Relaxed surfaces of KAlO2 (Pna21)

Miller indices refer to the conventional cell with roughly a = 5.5 Å, b = 7.5 Å, c = 5.4 Å. A slab's termination, or an adsorbate's site, needn't be the most stable one. Unless it was free, the lattice is the bulk crystal's, which may come from another functional.

A (110) slab (12 Al, 12 K and 24 O atoms), relaxed in r2SCAN+rVV10 with the first 18 atoms held:
48
Lattice="5.4295 0 0 0 9.4626 0 0 0 28.6284" pbc="T T F"
O 2.449 6.557 11.918
O 5.164 2.943 12.245
K 2.65 3.903 12.52
K 5.365 8.787 12.735
Al 2.726 7.004 13.594
O 2.449 8.729 13.733
Al 0.011 2.503 13.919
O 4.391 6.634 14.019
O 1.677 1.979 14.128
O 4.391 1.224 14.501
O 1.677 6.032 14.609
Al 2.726 0.7 14.71
O 5.164 3.937 14.895
Al 0.011 5.662 15.034
K 2.65 3.879 15.893
K 5.365 8.763 16.108
O 2.449 0.26 16.383
O 5.164 6.109 16.71
K 2.567 9.19 7.514
O 5.224 8.771 7.715
K 5.241 6.229 8.121
O 2.373 5.938 9.113
Al 5.371 8.978 9.415
Al 2.727 4.338 9.542
O 4.356 3.949 9.734
O 1.572 8.548 9.98
O 5.026 1.082 10.143
O 1.602 3.232 10.13
Al 2.673 7.265 10.32
O 4.325 7.797 10.263
Al 5.378 2.718 10.509
K 2.676 0.909 11.379
K 5.347 5.749 11.655
K 2.633 6.917 16.973
K 5.391 2.294 17.25
Al 2.663 0.486 18.119
Al 5.387 5.401 18.309
O 1.61 4.869 18.365
O 2.311 2.121 18.485
O 4.317 9.434 18.499
O 4.286 4.118 18.649
O 1.642 8.717 18.894
Al 0.012 8.328 19.086
Al 2.656 3.688 19.213
O 5.088 6.728 19.516
K 2.526 6.436 20.507
O 2.509 3.895 20.914
K 5.281 3.476 21.115

A (100) slab (8 Al, 8 K and 16 O atoms), relaxed in r2SCAN+rVV10 with the first 14 atoms held:
32
Lattice="5.4295 0 0 0 7.7187 0 0 0 25.5949" pbc="T T F"
Al 2.726 0.964 11.23
K 2.65 4.804 11.297
O 4.391 0.416 11.362
O 1.677 7.303 11.496
K 5.365 2.915 11.561
Al 0.011 6.755 11.628
O 2.449 2.291 12.341
O 5.164 6.15 13.254
Al 2.726 2.895 13.967
K 2.65 6.774 14.034
O 4.391 3.443 14.099
O 1.677 4.275 14.232
K 5.365 0.944 14.298
Al 0.011 4.823 14.365
K 2.592 6.308 7.388
O 5.21 6.176 7.741
O 4.452 3.407 8.727
K 5.345 0.739 8.846
O 1.683 4.252 8.778
Al 2.822 3.03 8.884
Al 0.012 4.907 8.86
O 2.444 1.517 9.545
O 5.205 5.385 10.556
O 2.491 1.525 15.039
O 5.159 5.376 16.05
Al 2.727 1.047 16.735
K 2.63 4.598 16.749
Al 0.107 6.889 16.711
O 4.398 0.393 16.817
O 1.737 7.267 16.868
O 2.495 2.316 17.853
K 5.307 2.448 18.207

A (011) slab (12 Al, 12 K and 24 O atoms), relaxed in r2SCAN+rVV10 with the first 16 atoms held:
48
Lattice="5.4738 0 0 0 9.437 0 0 0 27.723" pbc="T T F"
Al 2.538 2.377 12.221
Al 0.199 7.095 12.221
O 0.912 3.031 12.342
O 1.825 7.749 12.342
O 3.649 3.621 12.758
O 4.562 8.34 12.758
O 2.67 0.97 13.268
Al 5.275 3.956 13.332
O 0.067 5.689 13.268
Al 2.936 8.675 13.332
K 0.132 0.842 14.368
K 2.605 5.561 14.368
O 5.407 3.446 15.009
O 2.803 8.165 15.009
K 2.869 2.454 15.502
K 5.342 7.173 15.502
O 1.921 1.312 7.918
O 0.816 6.03 7.918
Al 0.325 0.843 8.109
Al 2.411 5.561 8.109
O 4.634 2 8.438
O 3.577 6.719 8.438
O 2.691 4.035 8.771
O 0.045 8.753 8.771
Al 2.974 2.314 8.865
Al 5.237 7.032 8.865
K 0.101 3.983 9.823
K 2.635 8.701 9.823
O 2.788 1.865 10.559
O 5.423 6.584 10.559
K 5.302 0.868 11.201
K 2.908 5.587 11.201
Al 0.192 3.981 16.664
O 1.818 4.646 16.743
Al 2.545 8.7 16.664
O 0.919 9.365 16.743
O 3.659 0.495 17.231
O 4.551 5.214 17.231
O 0.054 2.571 17.711
O 2.683 7.29 17.711
Al 5.306 0.811 17.843
Al 2.905 5.53 17.843
K 2.53 2.488 18.698
K 0.207 7.207 18.698
O 0.048 0.258 19.477
O 2.689 4.977 19.477
K 5.288 4.151 19.847
K 2.923 8.87 19.847

A (010) slab (8 Al, 8 K and 16 O atoms), relaxed in r2SCAN+rVV10:
32
Lattice="5.4295 0 0 0 5.4738 0 0 0 30.275" pbc="T T F"
O 5.283 4.775 7.952
K 2.604 5.401 7.955
Al 0.103 3.294 8.671
O 1.663 2.64 8.904
O 4.389 2.665 9.776
Al 2.72 2.464 10.293
K 5.369 0.337 10.355
O 2.527 0.828 10.878
O 2.402 3.556 11.63
Al 2.707 5.19 12.212
K 5.328 2.894 12.321
O 4.344 5.318 12.83
O 1.637 0.003 13.578
Al 5.421 0.146 14.171
K 2.622 2.509 14.157
O 5.171 1.78 14.764
O 5.171 4.517 15.511
Al 5.421 2.883 16.104
K 2.622 5.246 16.118
O 1.637 2.739 16.697
O 4.344 2.581 17.445
K 5.328 0.157 17.953
Al 2.707 2.453 18.063
O 2.402 0.819 18.645
O 2.527 3.564 19.397
K 5.369 3.074 19.92
Al 2.72 5.201 19.982
O 4.389 5.402 20.499
O 1.663 5.377 21.371
Al 0.103 0.557 21.604
O 5.283 2.038 22.323
K 2.604 2.665 22.32
